Relaxed structures from a DFT study of SiCl3I adsorbed on Si-terminated PtSi(011) (axes b < a < c)

They can include metastable forms and reference structures, such as a clean host or a free molecule. Learned potentials proposed many of the starting structures, and made any amorphous part.

A slab (Cl3IPt48Si49), relaxed in rev-vdW-DF2 with the first 48 atoms held:
101
Lattice="13.2958 0 0 -5.9615 11.8844 0 0 0 27.5" pbc="T T F"
Si 6.135 1.099 6
Si 12.101 1.52 6
Si 1.321 4.07 6
Si 7.286 4.491 6
Si -3.494 7.041 6
Si 2.472 7.462 6
Si 4.988 10.012 6
Si -2.342 10.433 6
Pt 3.877 0.831 6.859
Pt 8.06 2.352 6.859
Pt -0.938 3.802 6.859
Pt 3.245 5.323 6.859
Pt 7.544 6.773 6.859
Pt -1.569 8.294 6.859
Pt 2.729 9.744 6.859
Pt 6.912 11.265 6.859
Pt 10.164 0.376 7.21
Pt 1.167 1.826 7.21
Pt 5.35 3.347 7.21
Pt 9.648 4.797 7.21
Pt 0.535 6.318 7.21
Pt 4.834 7.768 7.21
Pt -4.279 9.289 7.21
Pt 0.019 10.739 7.21
Si 7.906 0.108 8.069
Si 10.422 2.658 8.069
Si 3.091 3.079 8.069
Si 5.607 5.629 8.069
Si -1.723 6.051 8.069
Si 0.793 8.601 8.069
Si 6.758 9.022 8.069
Si -4.021 11.572 8.069
Si 4.608 0.151 9.099
Si 7.124 2.701 9.099
Si -0.206 3.122 9.099
Si 2.31 5.672 9.099
Si 8.275 6.093 9.099
Si -2.505 8.643 9.099
Si 3.461 9.065 9.099
Si 5.977 11.615 9.099
Pt 0.567 0.984 9.958
Pt 4.866 2.433 9.958
Pt 9.049 3.955 9.958
Pt 0.051 5.405 9.958
Pt 4.234 6.926 9.958
Pt 8.533 8.376 9.958
Pt -0.58 9.897 9.958
Pt 3.719 11.347 9.958
Pt 6.952 0.474 10.266
Pt 11.175 1.97 10.266
Pt 2.14 3.444 10.265
Pt 6.362 4.941 10.267
Pt -2.676 6.416 10.265
Pt 1.547 7.913 10.262
Pt 5.806 9.387 10.267
Pt -3.268 10.884 10.266
Si 2.846 1.301 11.12
Si 8.943 1.641 11.122
Si -1.968 4.273 11.114
Si 4.13 4.611 11.122
Si 6.511 7.244 11.123
Si -0.688 7.587 11.115
Si 1.698 10.216 11.12
Si 7.796 10.554 11.122
Si -0.437 1.225 12.291
Si 5.535 1.646 12.289
Si 8.04 4.199 12.29
Si 0.724 4.61 12.284
Si 3.236 7.168 12.287
Si 9.196 7.59 12.289
Si -1.582 10.14 12.289
Si 4.386 10.56 12.289
Pt 1.549 2.425 13.042
Pt 10.022 5.402 13.037
Pt 0.907 6.928 13.032
Pt -3.908 9.898 13.048
Pt 0.399 11.341 13.048
Pt 10.533 0.985 13.052
Pt 5.716 3.955 13.054
Pt 5.211 8.372 13.051
Pt 3.58 0.427 13.2
Pt 7.835 1.905 13.2
Pt -1.24 3.396 13.194
Pt 3.021 4.874 13.201
Pt 7.239 6.372 13.203
Pt -1.794 7.848 13.198
Pt 2.43 9.341 13.199
Pt 6.687 10.817 13.202
Si -1.005 5.69 14.125
Si 1.298 0.169 14.161
Si 3.815 2.716 14.168
Si 9.776 3.145 14.17
Si 4.96 6.117 14.175
Si 7.481 8.663 14.167
Si 0.151 9.082 14.168
Si 2.668 11.632 14.165
Cl -0.54 2.036 16.913
I 1.406 5.15 16.968
Cl -2.23 4.836 17.49
Si -0.468 3.855 17.842
Cl -0.262 3.571 19.852

A slab (Cl3IPt48Si49), relaxed in rev-vdW-DF2 with the first 48 atoms held:
101
Lattice="13.2958 0 0 -5.9615 11.8844 0 0 0 27.5" pbc="T T F"
Si 6.135 1.099 6
Si 12.101 1.52 6
Si 1.321 4.07 6
Si 7.286 4.491 6
Si -3.494 7.041 6
Si 2.472 7.462 6
Si 4.988 10.012 6
Si -2.342 10.433 6
Pt 3.877 0.831 6.859
Pt 8.06 2.352 6.859
Pt -0.938 3.802 6.859
Pt 3.245 5.323 6.859
Pt 7.544 6.773 6.859
Pt -1.569 8.294 6.859
Pt 2.729 9.744 6.859
Pt 6.912 11.265 6.859
Pt 10.164 0.376 7.21
Pt 1.167 1.826 7.21
Pt 5.35 3.347 7.21
Pt 9.648 4.797 7.21
Pt 0.535 6.318 7.21
Pt 4.834 7.768 7.21
Pt -4.279 9.289 7.21
Pt 0.019 10.739 7.21
Si 7.906 0.108 8.069
Si 10.422 2.658 8.069
Si 3.091 3.079 8.069
Si 5.607 5.629 8.069
Si -1.723 6.051 8.069
Si 0.793 8.601 8.069
Si 6.758 9.022 8.069
Si -4.021 11.572 8.069
Si 4.608 0.151 9.099
Si 7.124 2.701 9.099
Si -0.206 3.122 9.099
Si 2.31 5.672 9.099
Si 8.275 6.093 9.099
Si -2.505 8.643 9.099
Si 3.461 9.065 9.099
Si 5.977 11.615 9.099
Pt 0.567 0.984 9.958
Pt 4.866 2.433 9.958
Pt 9.049 3.955 9.958
Pt 0.051 5.405 9.958
Pt 4.234 6.926 9.958
Pt 8.533 8.376 9.958
Pt -0.58 9.897 9.958
Pt 3.719 11.347 9.958
Pt 6.953 0.473 10.266
Pt 11.175 1.97 10.265
Pt 2.138 3.444 10.265
Pt 6.36 4.943 10.264
Pt -2.674 6.416 10.26
Pt 1.546 7.913 10.264
Pt 5.804 9.387 10.265
Pt -3.269 10.883 10.267
Si 2.844 1.301 11.122
Si 8.943 1.641 11.121
Si -1.968 4.271 11.12
Si 4.128 4.611 11.12
Si 6.512 7.245 11.114
Si -0.685 7.582 11.121
Si 1.696 10.214 11.122
Si 7.795 10.553 11.121
Si -0.437 1.227 12.29
Si 5.533 1.644 12.29
Si 8.044 4.194 12.291
Si 0.719 4.617 12.291
Si 3.228 7.172 12.287
Si 9.202 7.585 12.287
Si -1.583 10.139 12.291
Si 4.384 10.561 12.291
Pt 10.534 0.986 13.047
Pt 1.544 2.429 13.049
Pt 5.717 3.954 13.042
Pt 10.03 5.396 13.028
Pt 0.906 6.928 13.046
Pt 5.211 8.375 13.046
Pt -3.908 9.895 13.048
Pt 0.396 11.342 13.05
Pt 3.575 0.428 13.201
Pt 7.834 1.9 13.201
Pt -1.237 3.401 13.202
Pt 3.02 4.874 13.201
Pt 7.239 6.367 13.189
Pt -1.792 7.842 13.201
Pt 2.427 9.344 13.203
Pt 6.688 10.817 13.2
Si 1.295 0.17 14.165
Si 3.813 2.72 14.169
Si 9.778 3.143 14.168
Si -0.996 5.689 14.172
Si 4.958 6.117 14.151
Si 7.479 8.659 14.158
Si 0.145 9.084 14.167
Si 2.667 11.634 14.169
Cl 6.818 3.969 16.976
I 9.6 6.367 16.962
Cl 6.053 7.157 17.526
Si 7.443 5.695 17.877
Cl 7.573 5.385 19.89

A slab (Cl3IPt48Si49), relaxed in rev-vdW-DF2 with the first 48 atoms held:
101
Lattice="13.2958 0 0 -5.9615 11.8844 0 0 0 27.5" pbc="T T F"
Si 6.135 1.099 6
Si 12.101 1.52 6
Si 1.321 4.07 6
Si 7.286 4.491 6
Si -3.494 7.041 6
Si 2.472 7.462 6
Si 4.988 10.012 6
Si -2.342 10.433 6
Pt 3.877 0.831 6.859
Pt 8.06 2.352 6.859
Pt -0.938 3.802 6.859
Pt 3.245 5.323 6.859
Pt 7.544 6.773 6.859
Pt -1.569 8.294 6.859
Pt 2.729 9.744 6.859
Pt 6.912 11.265 6.859
Pt 10.164 0.376 7.21
Pt 1.167 1.826 7.21
Pt 5.35 3.347 7.21
Pt 9.648 4.797 7.21
Pt 0.535 6.318 7.21
Pt 4.834 7.768 7.21
Pt -4.279 9.289 7.21
Pt 0.019 10.739 7.21
Si 7.906 0.108 8.069
Si 10.422 2.658 8.069
Si 3.091 3.079 8.069
Si 5.607 5.629 8.069
Si -1.723 6.051 8.069
Si 0.793 8.601 8.069
Si 6.758 9.022 8.069
Si -4.021 11.572 8.069
Si 4.608 0.151 9.099
Si 7.124 2.701 9.099
Si -0.206 3.122 9.099
Si 2.31 5.672 9.099
Si 8.275 6.093 9.099
Si -2.505 8.643 9.099
Si 3.461 9.065 9.099
Si 5.977 11.615 9.099
Pt 0.567 0.984 9.958
Pt 4.866 2.433 9.958
Pt 9.049 3.955 9.958
Pt 0.051 5.405 9.958
Pt 4.234 6.926 9.958
Pt 8.533 8.376 9.958
Pt -0.58 9.897 9.958
Pt 3.719 11.347 9.958
Pt 6.954 0.473 10.265
Pt 11.176 1.97 10.267
Pt 2.138 3.446 10.263
Pt 6.36 4.94 10.267
Pt -2.676 6.416 10.267
Pt 1.546 7.912 10.266
Pt 5.806 9.387 10.267
Pt -3.268 10.884 10.266
Si 2.847 1.303 11.111
Si 8.945 1.64 11.12
Si -1.971 4.273 11.123
Si 4.128 4.614 11.118
Si 6.511 7.244 11.122
Si -0.686 7.583 11.122
Si 1.7 10.214 11.12
Si 7.796 10.554 11.122
Si -0.44 1.227 12.289
Si 5.539 1.64 12.285
Si 8.046 4.197 12.29
Si 0.714 4.62 12.289
Si 3.232 7.168 12.288
Si 9.199 7.588 12.289
Si -1.584 10.137 12.289
Si 4.388 10.559 12.29
Pt 1.541 2.432 13.03
Pt 10.024 5.402 13.05
Pt 0.906 6.929 13.048
Pt 5.214 8.37 13.05
Pt 0.401 11.338 13.043
Pt 10.533 0.984 13.051
Pt 5.721 3.952 13.05
Pt -3.911 9.896 13.051
Pt 3.574 0.424 13.189
Pt 7.837 1.902 13.2
Pt -1.242 3.401 13.203
Pt 3.02 4.877 13.197
Pt 7.243 6.37 13.201
Pt -1.796 7.846 13.202
Pt 2.434 9.341 13.2
Pt 6.689 10.819 13.202
Si 3.804 2.716 14.13
Si 1.297 0.178 14.169
Si 9.774 3.145 14.168
Si -1.001 5.692 14.169
Si 4.962 6.112 14.169
Si 7.482 8.663 14.166
Si 0.151 9.083 14.157
Si 2.669 11.631 14.168
Cl 6.119 1.458 16.879
Cl -1.874 10.71 16.894
I 2.553 2.102 17.531
Si 4.483 0.626 17.776
Cl 4.881 0.33 19.755

A slab (Cl3IPt48Si49), relaxed in rev-vdW-DF2 with the first 48 atoms held:
101
Lattice="13.2958 0 0 -5.9615 11.8844 0 0 0 27.5" pbc="T T F"
Si 6.135 1.099 6
Si 12.101 1.52 6
Si 1.321 4.07 6
Si 7.286 4.491 6
Si -3.494 7.041 6
Si 2.472 7.462 6
Si 4.988 10.012 6
Si -2.342 10.433 6
Pt 3.877 0.831 6.859
Pt 8.06 2.352 6.859
Pt -0.938 3.802 6.859
Pt 3.245 5.323 6.859
Pt 7.544 6.773 6.859
Pt -1.569 8.294 6.859
Pt 2.729 9.744 6.859
Pt 6.912 11.265 6.859
Pt 10.164 0.376 7.21
Pt 1.167 1.826 7.21
Pt 5.35 3.347 7.21
Pt 9.648 4.797 7.21
Pt 0.535 6.318 7.21
Pt 4.834 7.768 7.21
Pt -4.279 9.289 7.21
Pt 0.019 10.739 7.21
Si 7.906 0.108 8.069
Si 10.422 2.658 8.069
Si 3.091 3.079 8.069
Si 5.607 5.629 8.069
Si -1.723 6.051 8.069
Si 0.793 8.601 8.069
Si 6.758 9.022 8.069
Si -4.021 11.572 8.069
Si 4.608 0.151 9.099
Si 7.124 2.701 9.099
Si -0.206 3.122 9.099
Si 2.31 5.672 9.099
Si 8.275 6.093 9.099
Si -2.505 8.643 9.099
Si 3.461 9.065 9.099
Si 5.977 11.615 9.099
Pt 0.567 0.984 9.958
Pt 4.866 2.433 9.958
Pt 9.049 3.955 9.958
Pt 0.051 5.405 9.958
Pt 4.234 6.926 9.958
Pt 8.533 8.376 9.958
Pt -0.58 9.897 9.958
Pt 3.719 11.347 9.958
Pt 6.952 0.473 10.266
Pt 11.176 1.971 10.262
Pt 2.139 3.444 10.267
Pt 6.361 4.941 10.266
Pt -2.676 6.416 10.266
Pt 1.546 7.912 10.266
Pt 5.807 9.386 10.265
Pt -3.267 10.883 10.267
Si 2.843 1.302 11.123
Si 8.941 1.645 11.115
Si -1.969 4.273 11.12
Si 4.129 4.612 11.122
Si 6.514 7.243 11.12
Si -0.685 7.583 11.122
Si 1.699 10.215 11.114
Si 7.798 10.553 11.122
Si -0.432 1.226 12.287
Si 5.529 1.648 12.289
Si 8.047 4.198 12.289
Si 0.719 4.618 12.289
Si 3.231 7.167 12.291
Si 9.202 7.588 12.289
Si -1.588 10.141 12.29
Si 4.391 10.553 12.284
Pt 10.536 0.986 13.031
Pt 5.721 3.956 13.048
Pt 10.028 5.399 13.048
Pt 5.216 8.367 13.042
Pt 0.393 11.344 13.037
Pt 1.544 2.43 13.051
Pt 0.904 6.927 13.052
Pt -3.912 9.897 13.054
Pt 3.572 0.43 13.203
Pt 7.835 1.906 13.198
Pt -1.238 3.399 13.199
Pt 3.02 4.874 13.202
Pt 7.247 6.369 13.2
Pt -1.793 7.847 13.2
Pt 2.427 9.338 13.194
Pt 6.688 10.817 13.201
Si 2.663 11.632 14.124
Si 1.293 0.174 14.175
Si 3.814 2.721 14.167
Si 9.78 3.14 14.168
Si -0.999 5.69 14.165
Si 4.965 6.111 14.16
Si 7.483 8.659 14.168
Si 0.148 9.087 14.17
Cl 3.149 7.967 16.917
I 5.068 11.098 16.963
Cl 1.435 10.755 17.481
Si 3.204 9.79 17.84
Cl 3.411 9.517 19.851

A slab (Cl3IPt48Si49), relaxed in rev-vdW-DF2 with the first 48 atoms held:
101
Lattice="13.2958 0 0 -5.9615 11.8844 0 0 0 27.5" pbc="T T F"
Si 6.135 1.099 6
Si 12.101 1.52 6
Si 1.321 4.07 6
Si 7.286 4.491 6
Si -3.494 7.041 6
Si 2.472 7.462 6
Si 4.988 10.012 6
Si -2.342 10.433 6
Pt 3.877 0.831 6.859
Pt 8.06 2.352 6.859
Pt -0.938 3.802 6.859
Pt 3.245 5.323 6.859
Pt 7.544 6.773 6.859
Pt -1.569 8.294 6.859
Pt 2.729 9.744 6.859
Pt 6.912 11.265 6.859
Pt 10.164 0.376 7.21
Pt 1.167 1.826 7.21
Pt 5.35 3.347 7.21
Pt 9.648 4.797 7.21
Pt 0.535 6.318 7.21
Pt 4.834 7.768 7.21
Pt -4.279 9.289 7.21
Pt 0.019 10.739 7.21
Si 7.906 0.108 8.069
Si 10.422 2.658 8.069
Si 3.091 3.079 8.069
Si 5.607 5.629 8.069
Si -1.723 6.051 8.069
Si 0.793 8.601 8.069
Si 6.758 9.022 8.069
Si -4.021 11.572 8.069
Si 4.608 0.151 9.099
Si 7.124 2.701 9.099
Si -0.206 3.122 9.099
Si 2.31 5.672 9.099
Si 8.275 6.093 9.099
Si -2.505 8.643 9.099
Si 3.461 9.065 9.099
Si 5.977 11.615 9.099
Pt 0.567 0.984 9.958
Pt 4.866 2.433 9.958
Pt 9.049 3.955 9.958
Pt 0.051 5.405 9.958
Pt 4.234 6.926 9.958
Pt 8.533 8.376 9.958
Pt -0.58 9.897 9.958
Pt 3.719 11.347 9.958
Pt 6.952 0.473 10.266
Pt 11.176 1.971 10.262
Pt 2.139 3.444 10.267
Pt 6.361 4.941 10.266
Pt -2.676 6.416 10.266
Pt 1.546 7.912 10.266
Pt 5.807 9.386 10.265
Pt -3.267 10.883 10.267
Si 2.843 1.302 11.123
Si 8.941 1.645 11.115
Si -1.969 4.273 11.12
Si 4.129 4.612 11.122
Si 6.514 7.243 11.12
Si -0.685 7.583 11.122
Si 1.699 10.215 11.115
Si 7.798 10.553 11.122
Si -0.431 1.226 12.287
Si 5.529 1.648 12.289
Si 8.047 4.198 12.289
Si 0.719 4.618 12.289
Si 3.231 7.167 12.291
Si 9.202 7.588 12.289
Si -1.588 10.141 12.29
Si 4.391 10.553 12.284
Pt 10.536 0.987 13.03
Pt 5.721 3.956 13.049
Pt 10.028 5.399 13.048
Pt 5.216 8.368 13.043
Pt 0.393 11.345 13.037
Pt 1.544 2.43 13.05
Pt 0.904 6.927 13.052
Pt -3.912 9.897 13.054
Pt 3.572 0.43 13.203
Pt 7.835 1.906 13.198
Pt -1.237 3.399 13.199
Pt 3.02 4.875 13.202
Pt 7.247 6.369 13.2
Pt -1.793 7.847 13.201
Pt 2.428 9.339 13.195
Pt 6.688 10.817 13.201
Si 2.663 11.632 14.124
Si 1.293 0.175 14.175
Si 3.814 2.721 14.167
Si 9.78 3.14 14.168
Si -0.999 5.69 14.165
Si 4.965 6.111 14.162
Si 7.482 8.659 14.168
Si 0.148 9.088 14.171
Cl 3.193 8.035 16.924
I 5.092 11.177 16.961
Cl 1.463 10.813 17.496
Si 3.241 9.859 17.846
Cl 3.458 9.589 19.857
